Relaxed surfaces of CsSr6Nb16O32 (Pmm2)

Miller indices refer to the conventional cell with roughly a = 5.9 Å, b = 26.4 Å, c = 5.1 Å. A slab's termination, or an adsorbate's site, needn't be the most stable one. Unless it was free, the lattice is the bulk crystal's, which may come from another functional.

A (010) slab (2 Cs, 32 Nb, 64 O and 12 Sr atoms), relaxed in r2SCAN:
110
Lattice="7.8017 0 0 1.1123 7.722 0 0 0 42.7549" pbc="T T F"
Cs 6.105 6.461 8.472
O 3.875 0.03 10.776
O 1.048 0.994 10.809
O 6.091 1.962 10.807
O 3.323 2.965 10.809
O 8.308 3.919 10.785
O 5.518 4.881 10.798
O 2.759 5.834 10.807
O 7.754 6.818 10.798
Nb 2.737 1.343 11.942
Nb 5.515 0.369 11.997
Nb 7.774 2.315 11.965
Nb 4.991 3.236 11.984
Nb 2.169 4.219 11.965
Nb 7.195 5.204 11.966
Nb 4.418 6.177 11.997
Nb 1.655 7.105 11.984
O 8.313 3.913 13.242
O 3.849 0.06 13.25
O 1.096 1.016 13.303
O 6.092 1.987 13.273
O 3.295 2.921 13.303
O 5.552 4.872 13.314
O 2.734 5.837 13.273
O 7.757 6.782 13.314
Sr 7.138 0.772 15.051
Sr 3.787 4.628 15.051
Sr 2.886 1.171 15.153
Sr 7.347 5.027 15.156
O 1.123 0.913 16.93
O 3.393 2.88 16.93
O 0.595 3.817 16.95
O 5.58 4.774 16.93
O 7.85 6.741 16.93
O 5.05 7.679 16.948
O 6.168 1.886 16.991
O 2.823 5.747 16.991
Nb 4.498 1.565 18.247
Nb 1.701 2.539 18.207
Nb 6.724 3.493 18.247
Nb 1.153 5.426 18.247
Nb 6.158 6.401 18.206
Nb 3.379 7.354 18.247
Nb 7.274 0.609 18.283
Nb 3.93 4.47 18.283
O 6.166 1.888 19.548
O 0.592 3.82 19.503
O 2.821 5.749 19.548
O 5.049 7.681 19.502
O 1.163 0.943 19.566
O 3.358 2.845 19.566
O 5.619 4.804 19.566
O 7.815 6.706 19.566
Sr 1.58 2.679 21.378
Sr 5.134 3.08 21.377
Sr 6.037 6.54 21.377
Sr 1.789 6.941 21.377
O 1.162 0.943 23.189
O 6.166 1.888 23.207
O 3.358 2.845 23.189
O 5.62 4.804 23.188
O 2.821 5.749 23.207
O 7.815 6.706 23.188
O 0.592 3.82 23.253
O 5.049 7.681 23.252
Nb 7.274 0.609 24.472
Nb 4.498 1.565 24.508
Nb 1.701 2.54 24.549
Nb 6.724 3.493 24.508
Nb 3.929 4.47 24.472
Nb 1.153 5.426 24.508
Nb 6.158 6.4 24.548
Nb 3.379 7.354 24.508
O 1.123 0.913 25.825
O 6.168 1.886 25.764
O 3.393 2.88 25.825
O 0.593 3.818 25.806
O 5.58 4.774 25.825
O 2.823 5.747 25.764
O 7.85 6.741 25.825
O 5.052 7.678 25.805
Sr 2.89 1.166 27.598
Sr 7.343 5.032 27.602
Sr 7.132 0.767 27.704
Sr 3.793 4.633 27.704
O 1.095 1.011 29.441
O 3.3 2.921 29.441
O 3.856 0.052 29.512
O 6.079 1.976 29.481
O 8.306 3.921 29.505
O 5.553 4.877 29.452
O 2.747 5.848 29.481
O 7.752 6.782 29.452
Nb 5.514 0.358 30.79
Nb 2.738 1.343 30.789
Nb 7.763 2.316 30.757
Nb 4.999 3.244 30.771
Nb 2.171 4.23 30.757
Nb 7.194 5.204 30.812
Nb 4.429 6.176 30.79
Nb 1.646 7.097 30.771
O 6.104 1.973 31.948
O 5.505 4.855 31.946
O 2.746 5.823 31.948
O 7.78 6.826 31.946
O 3.851 0.058 31.97
O 1.061 1.019 31.957
O 3.297 2.957 31.957
O 8.332 3.891 31.979
Cs 1.648 2.6 34.283

A (221) slab (5 Cs, 80 Nb, 160 O and 30 Sr atoms), relaxed in r2SCAN with the first 114 atoms held:
275
Lattice="11.7962 0 0 -2.9478 26.8648 0 0 0 29.9719" pbc="T T F"
Nb -2.251 21.887 12.523
Nb 0.687 21.924 12.538
Nb 6.584 21.925 12.536
Nb 3.647 21.962 12.537
O 5.107 0.078 12.617
O 8.061 0.092 12.643
O 2.164 0.137 12.651
O 11.027 0.071 12.654
Sr 3.551 4.556 12.691
O 0.772 14.309 12.746
O 3.738 14.306 12.712
O 6.68 14.28 12.735
O 9.656 14.299 12.746
Sr 7.975 18.72 12.833
Sr -2.091 25.017 13.035
O 2.161 2.644 13.138
O 8.059 2.603 13.13
O 11.006 2.668 13.112
Cs 5.17 11.573 13.098
O 5.135 2.659 13.159
Nb 0.808 7.69 13.204
Nb 3.75 7.721 13.187
Nb 6.683 7.698 13.165
Nb 9.6 7.692 13.209
O 0.79 16.728 13.204
O 6.697 16.705 13.194
O 3.733 16.758 13.229
O 9.618 16.763 13.206
Nb 0.697 1.248 13.729
Nb 3.635 1.207 13.729
Nb 6.595 1.173 13.714
Nb 9.531 1.208 13.726
O 5.193 6.232 13.768
O 11.105 6.227 13.791
O 2.273 6.29 13.778
O 8.162 6.265 13.779
O 3.634 20.314 13.928
O 6.585 20.326 13.961
O 9.559 20.304 13.974
O 0.687 20.368 13.969
Sr 2.054 24.825 14.028
Sr 6.778 4.364 14.224
O -0.687 8.696 14.227
O 2.256 8.711 14.257
O 5.232 8.689 14.261
O 8.144 8.68 14.257
Sr -0.594 18.326 14.327
O 6.588 22.835 14.445
O -2.265 22.901 14.436
O 0.689 22.879 14.454
O 3.655 22.894 14.473
Nb 0.808 15.135 14.645
Nb 3.75 15.113 14.618
Nb 6.683 15.142 14.606
Nb 9.6 15.131 14.65
Nb 2.159 21.439 15.043
Nb 5.121 21.401 15.03
Nb 8.059 21.439 15.045
Nb -0.777 21.476 15.044
O -2.265 26.458 15.124
O 0.689 26.471 15.15
Sr 10.923 4.07 15.198
O -0.687 13.82 15.219
O 2.256 13.794 15.242
O 3.655 26.451 15.161
O 6.588 26.516 15.158
O 5.232 13.814 15.253
O 8.144 13.823 15.253
Sr 3.551 18.234 15.34
Sr 5.281 24.532 15.542
O 3.634 2.117 15.637
O 6.581 2.183 15.619
O 9.533 2.159 15.645
Cs 0.746 11.087 15.605
O 0.711 2.174 15.666
Nb -0.674 7.235 15.694
Nb 2.259 7.212 15.672
Nb 5.176 7.207 15.717
Nb 8.18 7.205 15.711
O 2.273 16.219 15.701
O 8.162 16.243 15.711
O -0.691 16.273 15.736
O 5.193 16.277 15.713
Nb 2.171 0.688 16.221
Nb 5.107 0.722 16.234
Nb 11.007 0.722 16.236
Nb 8.069 0.763 16.236
O 0.769 5.746 16.275
O 6.681 5.742 16.298
O 3.737 5.779 16.286
O 9.645 5.805 16.285
O -0.791 19.828 16.435
O 2.161 19.841 16.468
O 5.135 19.819 16.481
O 8.059 19.882 16.476
Sr -2.37 24.339 16.535
Sr 2.353 3.878 16.731
O 6.685 8.21 16.734
O 0.808 8.204 16.768
O 3.72 8.195 16.764
O 9.628 8.226 16.764
Sr 6.778 17.84 16.834
O 5.107 22.416 16.943
O 2.164 22.349 16.952
O -0.769 22.409 16.98
O 8.061 22.394 16.961
Nb -0.674 14.628 17.125
Nb 2.259 14.657 17.113
Nb 5.176 14.646 17.157
Nb 8.18 14.649 17.152
Nb 0.697 20.916 17.537
Nb -2.265 20.954 17.55
Nb 3.635 20.953 17.553
Nb 6.595 20.991 17.551
O 8.158 16.779 8.403
O 2.286 15.506 8.479
Sr 8.062 19.356 9.121
O -2.274 21.249 9.135
O 0.66 21.32 9.087
O 3.613 21.189 9.212
O 6.647 21.202 9.156
Sr -0.959 25.73 9.211
O 3.638 23.653 9.547
O 6.575 23.656 9.524
O -2.233 23.764 9.541
O 0.669 23.837 9.563
Nb 0.78 15.888 9.663
Nb 3.781 15.965 9.652
Nb 6.715 16.113 9.676
Nb 9.608 16.103 9.67
Nb 2.18 22.335 9.981
Nb 5.101 22.294 9.967
Nb -0.79 22.4 10.011
Nb 8.071 22.415 10.003
Sr 7.911 4.843 10.183
O -0.685 14.683 10.208
O 5.207 14.727 10.168
O 8.172 14.765 10.193
Sr 0.59 19.297 10.23
O 0.7 0.497 10.313
O 3.624 0.503 10.269
O 6.58 0.665 10.287
O 9.516 0.657 10.271
Sr 2.396 25.5 10.44
O 2.245 17.192 10.542
O -0.697 17.192 10.555
O 5.26 17.222 10.599
O 0.67 2.983 10.736
O 3.622 3.026 10.783
O 6.591 3.119 10.812
O 9.525 3.164 10.775
Nb 2.249 8.136 10.78
Nb 5.19 8.129 10.761
Nb -0.688 8.152 10.753
Nb 8.194 8.217 10.765
O 8.165 17.28 10.802
O 9.598 6.717 11.094
O 6.723 6.788 11.12
Nb 11.016 1.636 11.189
Nb 2.16 1.67 11.21
Nb 5.105 1.734 11.215
Nb 8.052 1.696 11.231
O 0.787 6.758 11.193
O 3.737 6.765 11.241
Sr 6.464 25.335 11.222
O -0.764 20.818 11.475
O 2.158 20.789 11.498
O 5.121 20.848 11.517
O 8.059 20.803 11.452
O 3.742 9.244 11.616
O 6.666 9.25 11.607
Sr 11.237 4.766 11.678
O 0.777 9.241 11.651
O 9.652 9.24 11.688
Sr 3.827 18.855 11.705
Cs -0.836 11.91 11.933
O -0.791 23.292 11.936
O 5.131 23.308 11.907
O 8.071 23.342 11.944
O 2.163 23.352 11.928
Nb 5.22 15.628 12.134
Nb -0.688 15.65 12.136
Nb 2.248 15.626 12.173
Nb 8.165 15.589 12.152
Sr 6.583 3.619 17.726
O 3.737 13.322 17.727
O 6.675 13.328 17.711
O -0.766 25.996 17.703
O 5.106 25.985 17.654
O 8.062 26.006 17.673
O 2.141 26.057 17.709
O 0.726 13.296 17.85
O 9.71 13.299 17.886
Sr -0.877 17.721 17.874
Cs 7.981 10.598 17.953
O 2.145 1.723 18.131
O 5.12 1.7 18.135
Nb 0.752 6.645 18.136
Nb 9.67 6.651 18.122
O 10.987 1.642 18.152
O 8.086 1.681 18.17
Nb 3.727 6.713 18.211
Nb 6.713 6.751 18.213
O 3.717 15.747 18.186
O 6.691 15.781 18.221
O 9.707 15.686 18.27
O 0.721 15.752 18.275
Sr 0.853 24.031 18.276
O 11.123 5.186 18.432
Nb 9.543 0.233 18.712
Nb 0.675 0.276 18.743
Nb 6.578 0.273 18.743
Nb 3.635 0.352 18.734
O 2.237 5.259 18.756
O 8.205 5.27 18.765
O 5.235 5.351 18.797
O 6.576 19.287 18.933
O 9.526 19.33 19.044
O 3.644 19.367 19.041
O 0.714 19.291 19.084
Sr 5.01 23.874 19.074
O 5.202 7.779 19.238
O 2.144 7.668 19.313
O 8.304 7.692 19.296
O -0.677 7.535 19.404
Sr 2.402 17.243 19.426
O -2.251 21.928 19.453
O 0.674 21.893 19.451
O 3.637 21.928 19.487
Sr 9.829 3.529 19.562
Nb 3.834 14.12 19.625
Nb 6.596 14.107 19.602
O 6.619 21.982 19.621
Nb 1.055 13.953 19.724
Nb 9.376 14.085 19.744
Nb -0.799 20.527 19.977
Nb 5.136 20.48 19.974
Nb 8.05 20.453 19.972
Nb 2.179 20.551 19.975
O 2.308 12.69 20.119
O 5.206 12.82 20.128
O 8.148 12.771 20.11
O 3.633 25.544 20.213
O -2.262 25.565 20.194
O 0.663 25.61 20.173
Sr 1.926 3.333 20.266
O 6.612 25.456 20.287
O 5.214 15.35 20.48
O 8.106 15.294 20.541
Sr 6.679 17.161 20.468
O 9.506 1.231 20.626
Cs 3.869 10.161 20.566
O -0.675 14.065 20.598
O 2.26 15.199 20.565
O 6.568 1.249 20.678
O 0.67 1.266 20.691
Nb 5.225 6.317 20.691
Sr 8.347 23.559 20.72
O 3.647 1.323 20.775
Nb 2.386 6.48 20.875
Nb 8.041 6.482 20.859
O 0.744 5.293 21.099
O 9.754 5.357 21.098
Nb 2.146 26.683 21.146
O 3.709 4.843 21.161
O 6.728 4.931 21.158
Nb -0.683 6.882 21.219
Nb -0.786 26.707 21.16
Nb 5.119 26.72 21.159
Nb 8.042 26.746 21.171
Sr 5.361 3.164 21.639
O 6.644 7.375 21.71
O 3.802 7.326 21.768
O 0.922 7.658 21.801
O 9.57 7.691 21.809

A (001) slab (2 Cs, 32 Nb, 64 O and 12 Sr atoms), relaxed in r2SCAN with the first 39 atoms held:
110
Lattice="5.8968 0 0 0 26.3749 0 0 0 28.1707" pbc="T T F"
Nb 2.948 9.423 12.313
Nb 2.948 16.952 12.313
Nb 0 9.399 12.369
Nb 0 16.976 12.369
Sr 2.948 6.221 12.544
Sr 2.948 20.154 12.544
Sr 0 0 12.57
Nb 1.473 3.131 13.298
Nb 4.424 3.131 13.298
Nb 1.473 23.244 13.298
Nb 4.424 23.244 13.298
O 0 8.106 14.03
O 2.948 8.131 14.019
O 0 10.568 14.05
O 2.948 10.599 14.039
O 0 15.807 14.05
O 2.948 15.776 14.039
O 2.948 18.244 14.019
O 0 18.269 14.03
O 0 1.829 14.146
O 2.948 1.875 14.145
O 0 4.387 14.149
O 2.948 4.43 14.148
O 2.948 21.945 14.148
O 0 21.988 14.149
O 0 24.546 14.146
O 2.948 24.5 14.145
Nb 1.497 9.396 14.872
Nb 4.4 9.396 14.872
Nb 1.497 16.979 14.872
Nb 4.4 16.979 14.872
Sr 0 6.324 15.628
Sr 0 20.051 15.628
Sr 2.948 0 15.654
Nb 0 3.094 15.838
Nb 2.948 3.171 15.839
Cs 2.948 13.187 15.782
Nb 2.948 23.204 15.839
Nb 0 23.28 15.838
Nb 1.47 3.27 8.323
Nb 4.427 3.27 8.323
Nb 1.47 23.105 8.323
Nb 4.427 23.105 8.323
O 0 1.988 8.967
O 2.948 1.976 8.985
O 0 24.387 8.967
O 2.948 24.399 8.985
O 0 4.52 9.076
O 2.948 4.504 9.057
O 0 21.855 9.076
O 2.948 21.871 9.057
Sr 2.948 0 10.353
Sr 0 6.49 10.549
Sr 0 19.885 10.549
Nb 0 3.143 10.749
Nb 0 23.232 10.749
Nb 2.948 3.209 10.751
Nb 2.948 23.166 10.751
O 1.497 1.827 11.567
O 4.4 1.827 11.567
O 1.435 4.458 11.612
O 4.462 4.458 11.612
O 1.47 8.012 11.643
O 4.426 8.012 11.643
O 1.472 10.519 11.638
O 4.424 10.519 11.638
O 1.472 15.856 11.638
O 4.424 15.856 11.638
O 1.47 18.363 11.643
O 4.426 18.363 11.643
O 1.435 21.917 11.612
O 4.462 21.917 11.612
O 1.497 24.547 11.567
O 4.4 24.547 11.567
Cs 2.948 13.187 11.743
O 1.471 1.793 16.589
O 4.426 1.793 16.589
O 1.469 4.436 16.597
O 4.428 4.436 16.597
O 1.514 8.028 16.594
O 4.383 8.028 16.594
O 1.475 10.555 16.608
O 4.422 10.555 16.608
O 1.475 15.82 16.608
O 4.422 15.82 16.608
O 1.514 18.346 16.594
O 4.383 18.346 16.594
O 1.469 21.939 16.597
O 4.428 21.939 16.597
O 1.471 24.582 16.589
O 4.426 24.582 16.589
Sr 0 0 17.362
Nb 0 9.343 17.42
Nb 2.948 9.375 17.419
Nb 0 17.032 17.42
Nb 2.948 16.999 17.419
Sr 2.948 6.136 17.615
Sr 2.948 20.238 17.615
O 0 8.023 19.172
O 2.948 8.009 19.186
O 0 18.351 19.172
O 2.948 18.366 19.186
O 0 10.514 19.255
O 2.948 10.5 19.303
O 0 15.861 19.255
O 2.948 15.875 19.303
Nb 1.451 9.278 19.871
Nb 4.446 9.278 19.871
Nb 1.451 17.097 19.871
Nb 4.446 17.097 19.871

A (211) slab (5 Cs, 80 Nb, 160 O and 30 Sr atoms), relaxed in r2SCAN with the first 110 atoms held:
275
Lattice="11.7962 0 0 4.4242 26.4982 0 0 0 29.7281" pbc="T T F"
Sr 10.923 5.159 12.369
O 13.96 23.522 12.385
O 5.107 23.587 12.37
O 8.061 23.567 12.39
O 11.027 23.584 12.407
Nb 2.259 8.332 12.543
Nb 5.176 8.331 12.588
Nb 8.18 8.328 12.582
Nb 11.122 8.357 12.562
O 0.683 0.695 12.719
O 3.637 0.711 12.743
O 9.536 0.756 12.747
Sr 6.778 19.022 12.694
O 6.603 0.691 12.756
O 0.711 3.316 13.013
O 3.634 3.257 12.99
O 6.581 3.32 12.966
O 9.533 3.299 12.994
Nb 6.595 22.227 13.11
Nb 9.531 22.19 13.112
Nb 12.493 22.15 13.103
Nb 15.431 22.189 13.115
O 6.681 6.928 13.305
O 12.565 6.93 13.282
O 3.737 6.964 13.29
O 9.645 6.989 13.286
Nb 5.176 15.873 13.318
Nb 8.18 15.876 13.313
Nb 11.122 15.852 13.288
Nb 14.055 15.88 13.273
Sr 12.653 25.316 13.317
O 3.72 9.414 13.537
O 6.685 9.426 13.505
O 9.628 9.445 13.534
O 12.604 9.423 13.54
Nb 2.171 1.889 13.707
Nb 5.107 1.924 13.716
Nb 11.007 1.924 13.718
Nb 8.069 1.965 13.714
Sr 10.923 19.027 13.711
Sr 2.353 5.113 13.913
O 3.72 14.628 14.042
O 6.685 14.622 14.008
O 9.628 14.598 14.033
O 12.604 14.618 14.043
O 3.737 17.08 14.269
O 6.681 17.112 14.291
O 9.645 17.055 14.261
O 12.565 17.114 14.268
Sr 5.002 25.218 14.324
Cs 8.118 11.937 14.651
O 6.581 20.717 14.65
O 9.533 20.733 14.682
O 12.507 20.713 14.698
O 3.634 20.775 14.687
Sr 6.498 4.913 14.91
O 6.603 23.338 14.949
O 9.536 23.276 14.927
O 12.479 23.341 14.911
O 15.433 23.321 14.932
Nb 3.756 8.082 15.124
Nb 6.698 8.111 15.104
Nb 9.631 8.086 15.084
Nb 12.548 8.085 15.129
Sr 14.15 18.776 15.236
O 2.179 0.445 15.298
O 8.055 0.449 15.26
O 5.112 0.51 15.288
O 11.009 0.465 15.284
O 11.006 3.011 15.532
O 2.157 3.074 15.508
O 5.109 3.053 15.536
O 8.083 3.07 15.555
Nb 8.069 21.904 15.645
Nb 5.107 21.944 15.654
Nb 11.007 21.943 15.657
Nb 13.967 21.981 15.652
O 2.256 6.682 15.847
O 5.221 6.743 15.828
O 8.141 6.684 15.824
O 11.109 6.718 15.831
Nb 6.698 15.606 15.83
Nb 9.631 15.634 15.815
Nb 3.756 15.63 15.855
Nb 12.548 15.627 15.86
Sr 8.229 25.07 15.858
O 2.261 9.18 16.047
O 5.203 9.198 16.076
O 8.18 9.177 16.082
O 11.092 9.168 16.079
Nb 9.543 1.642 16.248
Nb 0.683 1.678 16.258
Nb 3.645 1.719 16.256
Nb 6.582 1.678 16.26
Sr 6.498 18.781 16.253
Sr 9.725 4.867 16.455
O 14.057 14.376 16.55
O 5.203 14.352 16.575
O 8.18 14.372 16.585
O 11.092 14.382 16.583
O 5.221 16.809 16.803
O 11.109 16.833 16.811
O 8.141 16.868 16.81
O 14.053 16.866 16.833
Sr 12.374 24.972 16.865
Cs 3.693 11.691 17.193
O 5.109 20.487 17.224
O 8.083 20.467 17.239
O 11.006 20.529 17.228
O 13.953 20.471 17.192
O 3.797 15.834 7.065
Nb 5.255 16.239 8.286
Nb 8.173 16.24 8.296
Nb 11.008 16.203 8.335
Nb 14.138 16.245 8.286
O 12.663 15.023 8.539
Sr 7.922 19.63 8.777
O 6.637 14.975 8.94
O 9.622 14.976 8.994
O 6.705 17.538 9.044
O 12.536 17.462 9.015
O 9.609 17.587 9.045
O 3.744 17.468 9.145
Sr 13.793 25.704 9.449
O 3.63 21.347 9.704
O 12.488 21.318 9.744
Sr 3.487 5.224 9.847
O 9.54 21.113 9.753
O 6.588 21.166 9.791
O 9.522 23.672 9.948
O 6.593 23.681 9.964
O 12.495 23.829 10.029
O 15.425 23.881 10.004
Nb 3.772 8.638 10.107
Nb 6.686 8.564 10.099
Nb 9.626 8.556 10.131
Nb 12.562 8.56 10.114
Sr 11.291 19.322 10.095
O 10.999 0.922 10.338
O 2.157 1.088 10.333
O 5.093 1.065 10.326
O 8.071 0.921 10.38
O 8.044 3.427 10.578
O 10.994 3.473 10.617
O 2.167 3.573 10.645
O 5.1 3.606 10.596
O 5.174 7.169 10.57
O 2.298 7.25 10.584
Nb 5.112 22.42 10.551
Nb 8.058 22.415 10.585
Nb 11.021 22.477 10.56
Nb 13.96 22.484 10.564
O 8.163 7.217 10.664
O 11.114 7.234 10.71
Sr 5.354 25.582 10.707
Nb 3.734 16.06 10.761
Nb 6.672 16.123 10.774
Nb 9.619 16.1 10.796
Nb 12.601 16.074 10.783
O 2.249 9.742 10.861
O 5.232 9.735 10.933
O 8.151 9.728 10.896
O 11.117 9.736 10.874
Cs 6.628 12.397 10.93
Sr 3.571 19.326 10.902
Nb 6.592 2.124 11.151
Nb 0.681 2.227 11.166
Nb 3.628 2.187 11.185
Nb 9.533 2.161 11.17
Sr 6.811 5.285 11.342
O 5.199 14.837 11.479
O 8.149 14.837 11.497
O 11.143 14.824 11.469
O 14.044 14.804 11.473
Sr 9.437 25.487 11.503
O 14.049 17.303 11.643
O 8.175 17.326 11.7
O 11.129 17.342 11.708
O 5.177 17.36 11.678
O 11.017 20.977 12.119
O 13.983 21.006 12.123
O 5.112 20.986 12.151
O 8.057 21.033 12.174
Cs 12.728 12.188 12.415
Sr 2.158 4.702 17.47
O 5.093 23.021 17.493
O 8.053 23.091 17.463
O 11.007 23.069 17.464
O 13.982 23.082 17.501
Nb 5.245 7.756 17.577
Nb 8.121 7.751 17.591
Nb 11.099 7.827 17.661
Nb 2.287 7.869 17.657
O 3.627 0.214 17.821
O 6.585 0.237 17.836
O 9.553 0.23 17.869
O 0.663 0.291 17.87
O 6.697 6.325 18.021
Sr 9.712 18.42 18.031
O 0.695 2.829 18.06
O 3.661 2.813 18.096
O 6.562 2.771 18.083
O 9.516 2.851 18.054
Nb 3.64 21.637 18.164
Nb 6.579 21.687 18.192
Nb 9.545 21.737 18.167
Nb 12.476 21.697 18.187
O 3.779 6.442 18.344
O 9.608 6.428 18.34
O 12.606 6.527 18.37
Nb 5.195 15.345 18.402
Nb 14.062 15.308 18.406
Nb 8.11 15.196 18.477
Nb 11.186 15.24 18.463
O 12.57 8.984 18.583
Sr 15.59 24.823 18.633
O 3.882 8.899 18.653
O 9.511 8.876 18.667
Nb 5.118 1.419 18.772
Nb 2.152 1.465 18.798
Nb 8.046 1.466 18.797
Nb 11.006 1.541 18.783
O 6.693 8.751 18.772
O 9.638 14.004 18.828
Sr 13.828 18.451 18.807
O 12.585 14.043 19.001
O 6.677 14.117 19.048
O 3.748 14.169 19.001
O 9.628 16.39 19.178
O 12.59 16.507 19.206
O 6.678 16.57 19.206
O 3.754 16.679 19.205
Sr 5.402 4.779 19.303
Sr 7.946 24.745 19.437
Cs 11.012 11.484 19.566
O 9.513 20.274 19.739
O 6.568 20.232 19.798
O 12.484 20.243 19.807
O 3.662 20.162 19.879
Sr 9.294 4.65 20.025
O 6.585 22.827 20.041
O 12.48 22.84 19.999
O 15.416 22.791 19.992
O 9.559 22.899 20.128
Nb 12.595 7.667 20.166
Sr 5.39 18.099 20.243
Nb 3.617 7.84 20.32
Nb 9.755 7.839 20.335
O 2.152 0.015 20.411
O 8.058 0.029 20.387
O 10.982 0.077 20.366
O 9.556 26.426 20.485
O 2.144 2.614 20.636
O 5.082 2.59 20.585
O 8.041 2.631 20.646
Nb 6.688 8.273 20.641
Nb 8.074 21.442 20.63
Nb 10.994 21.429 20.63
Nb 5.101 21.489 20.634
Nb 13.958 21.485 20.641
O 11.017 2.698 20.723
O 5.329 6.741 20.66
O 8.113 6.678 20.672
O 11.08 6.24 20.772
O 2.302 6.324 20.754
O 2.221 8.803 21.089
O 11.168 8.769 21.14
O 8.295 9.099 21.145
Sr 11.296 24.587 21.125
Nb 0.668 1.236 21.234
Nb 3.643 1.269 21.243
Nb 9.53 1.259 21.244
O 5.144 9.129 21.158
Nb 6.564 1.294 21.251
Sr 0.934 4.613 21.404
